Relaxed structures from a DFT study of SiH2Cl2 adsorbed on bare β-Si3N4(0001)

They can include metastable forms and reference structures, such as a clean host or a free molecule. Learned potentials proposed many of the starting structures, and made any amorphous part.

A slab (Cl2H20N60Si46), relaxed in r2SCAN+rVV10 with the first 60 atoms held:
128
Lattice="13.1581 0 0 -6.5791 11.3953 0 0 0 28" pbc="T T F"
H 10.907 0.976 5
H 6.859 1.361 5
H 1.971 1.461 5
H 4.328 4.775 5
H 0.28 5.159 5
H 8.55 5.26 5
H -2.251 8.573 5
H 6.859 8.957 5
H 1.971 9.058 5
H 4.546 1.866 5.36
H -0.657 2.727 5.36
H 9.268 3.005 5.359
H -2.033 5.664 5.36
H 5.922 6.525 5.36
H 2.689 6.803 5.359
H 4.546 9.463 5.36
H -0.657 10.323 5.36
H -3.89 10.602 5.359
N 8.772 0 6.197
Si 10.487 0.212 6.197
Si 7.731 1.379 6.197
Si 1.52 2.207 6.197
N -0.203 2.392 6.197
N 4.609 2.426 6.197
N 8.752 2.779 6.197
N 2.193 3.798 6.197
Si 3.908 4.011 6.197
Si 1.152 5.177 6.197
Si 8.099 6.006 6.197
N -1.97 6.225 6.197
N 6.376 6.191 6.197
N 2.173 6.577 6.197
N -4.386 7.597 6.197
Si -2.672 7.809 6.197
Si 7.731 8.975 6.197
Si 1.52 9.804 6.197
N -0.203 9.989 6.197
N 4.609 10.023 6.197
N -4.406 10.375 6.197
N 4.386 0 7.649
N 10.985 1.02 7.649
N 1.97 1.372 7.649
N 6.782 1.406 7.649
Si 5.059 1.591 7.649
Si -1.152 2.42 7.649
Si 9.251 3.586 7.649
N -2.193 3.799 7.649
N 4.406 4.818 7.649
N 0.203 5.205 7.649
N 8.549 5.171 7.649
Si -1.52 5.389 7.649
Si 5.427 6.218 7.649
Si 2.672 7.384 7.649
N 4.386 7.597 7.649
N -2.173 8.617 7.649
N 1.97 8.969 7.649
N 6.782 9.003 7.649
Si 5.059 9.188 7.649
Si -1.152 10.017 7.649
Si -3.908 11.183 7.649
N 8.757 -0.001 9.121
Si 10.492 0.189 9.071
Si 7.744 1.414 9.107
Si 1.48 2.184 9.119
N -0.23 2.36 9.107
N 4.638 2.413 9.123
N 8.733 2.82 9.103
N 2.196 3.787 9.131
Si 3.906 3.985 9.055
Si 1.167 5.196 9.069
Si 8.073 6.006 9.072
N -1.93 6.222 9.104
N 6.346 6.151 9.113
N 2.171 6.607 9.111
N -4.385 7.6 9.117
Si -2.656 7.782 9.07
Si 7.745 8.998 9.071
Si 1.488 9.804 9.074
N -0.239 9.957 9.118
N 4.644 10.01 9.11
N -4.418 10.414 9.108
N 10.899 1.043 10.518
N -2.192 3.81 10.54
N 4.364 4.786 10.539
N 0.22 5.142 10.521
N 8.609 5.231 10.527
N 6.807 8.899 10.537
N 2.018 9.029 10.544
N 1.997 1.418 10.608
N 6.81 1.385 10.603
Si 5.101 1.535 10.56
Si -1.175 2.423 10.625
Si 9.265 3.596 10.622
Si -1.508 5.373 10.618
Si 5.422 6.207 10.637
Si 2.668 7.406 10.635
N 4.386 7.583 10.6
N -2.248 8.61 10.552
Si 5.074 9.176 10.634
Si -1.161 9.976 10.645
Si -3.928 11.192 10.63
N -2.193 11.386 10.625
Si 3.732 3.849 11.758
Si 1.326 5.264 11.782
Si 7.916 6.091 11.801
Si -2.713 7.544 11.791
Si 7.952 8.994 11.78
Si 1.362 9.99 11.785
Si 3.884 11.393 11.773
Si 7.881 1.523 11.984
Si 1.295 2.191 12.016
N -0.304 2.363 12.028
N 4.543 2.405 12.037
N 8.768 2.866 12.019
N 6.333 6.129 12.047
N -1.92 6.178 12.039
N 2.197 6.587 12.027
N -0.223 9.979 12.036
N 4.659 10.011 12.025
N -4.334 10.311 12
N 8.801 0.018 12.225
N 2.123 3.804 12.235
N 8.767 7.538 12.264
H 4.455 0.086 13.534
Si 4.522 1.542 13.543
Cl 1.996 1.319 13.809
Cl 6.794 1.524 13.889
H 4.359 2.405 14.716

A slab (Cl2H20N60Si46), relaxed in r2SCAN+rVV10 with the first 60 atoms held:
128
Lattice="13.1581 0 0 -6.5791 11.3953 0 0 0 28" pbc="T T F"
H 10.907 0.976 5
H 6.859 1.361 5
H 1.971 1.461 5
H 4.328 4.775 5
H 0.28 5.159 5
H 8.55 5.26 5
H -2.251 8.573 5
H 6.859 8.957 5
H 1.971 9.058 5
H 4.546 1.866 5.36
H -0.657 2.727 5.36
H 9.268 3.005 5.359
H -2.033 5.664 5.36
H 5.922 6.525 5.36
H 2.689 6.803 5.359
H 4.546 9.463 5.36
H -0.657 10.323 5.36
H -3.89 10.602 5.359
N 8.772 0 6.197
Si 10.487 0.212 6.197
Si 7.731 1.379 6.197
Si 1.52 2.207 6.197
N -0.203 2.392 6.197
N 4.609 2.426 6.197
N 8.752 2.779 6.197
N 2.193 3.798 6.197
Si 3.908 4.011 6.197
Si 1.152 5.177 6.197
Si 8.099 6.006 6.197
N -1.97 6.225 6.197
N 6.376 6.191 6.197
N 2.173 6.577 6.197
N -4.386 7.597 6.197
Si -2.672 7.809 6.197
Si 7.731 8.975 6.197
Si 1.52 9.804 6.197
N -0.203 9.989 6.197
N 4.609 10.023 6.197
N -4.406 10.375 6.197
N 4.386 0 7.649
N 10.985 1.02 7.649
N 1.97 1.372 7.649
N 6.782 1.406 7.649
Si 5.059 1.591 7.649
Si -1.152 2.42 7.649
Si 9.251 3.586 7.649
N -2.193 3.799 7.649
N 4.406 4.818 7.649
N 0.203 5.205 7.649
N 8.549 5.171 7.649
Si -1.52 5.389 7.649
Si 5.427 6.218 7.649
Si 2.672 7.384 7.649
N 4.386 7.597 7.649
N -2.173 8.617 7.649
N 1.97 8.969 7.649
N 6.782 9.003 7.649
Si 5.059 9.188 7.649
Si -1.152 10.017 7.649
Si -3.908 11.183 7.649
N 8.774 0.001 9.122
Si 10.504 0.183 9.073
Si 7.747 1.404 9.072
Si 1.489 2.208 9.071
N -0.236 2.365 9.114
N 4.653 2.416 9.112
N 8.746 2.819 9.113
N 2.19 3.795 9.113
Si 3.919 3.981 9.07
Si 1.172 5.205 9.079
Si 8.076 6.016 9.068
N -1.94 6.224 9.122
N 6.352 6.151 9.112
N 2.158 6.618 9.111
N -4.381 7.607 9.115
Si -2.656 7.809 9.114
Si 7.744 9.001 9.069
Si 1.493 9.801 9.074
N -0.229 9.956 9.106
N 4.652 10.013 9.113
N -4.417 10.413 9.109
N 10.912 1.035 10.544
N 6.82 1.338 10.542
N 2.017 1.431 10.539
N 4.313 4.826 10.537
N 0.225 5.128 10.533
N 8.633 5.247 10.537
N 6.802 8.907 10.53
N 2.045 9.033 10.537
Si 5.083 1.578 10.636
Si -1.163 2.404 10.638
Si 9.236 3.609 10.635
N -2.195 3.805 10.631
Si -1.489 5.362 10.565
Si 5.4 6.193 10.633
Si 2.663 7.387 10.647
N 4.38 7.583 10.597
N -2.202 8.6 10.6
Si 5.074 9.161 10.631
Si -1.156 10.018 10.629
Si -3.911 11.201 10.63
N -2.196 11.394 10.585
Si 7.959 1.461 11.792
Si 1.347 2.354 11.79
Si 3.865 3.767 11.781
Si 7.899 6.163 11.759
Si 7.94 9.035 11.776
Si 1.384 9.968 11.782
Si 3.902 11.375 11.798
Si 1.285 5.255 11.887
N -0.237 2.378 12.04
N 4.651 2.396 12.036
N 8.749 2.832 12.04
N 6.325 6.136 12.032
N 2.115 6.627 12.031
N 4.657 9.987 12.037
N -0.189 10.074 11.999
N -4.424 10.403 12.013
N -1.841 6.269 12.057
Si -2.645 7.816 12.065
N 2.201 3.787 12.243
N 8.762 7.57 12.197
N 8.811 0.016 12.264
H 0.153 4.94 13.084
Si -1.171 5.674 13.504
Cl -2.208 8.738 13.822
Cl -2.22 4.221 14.422
H -0.633 6.624 14.471
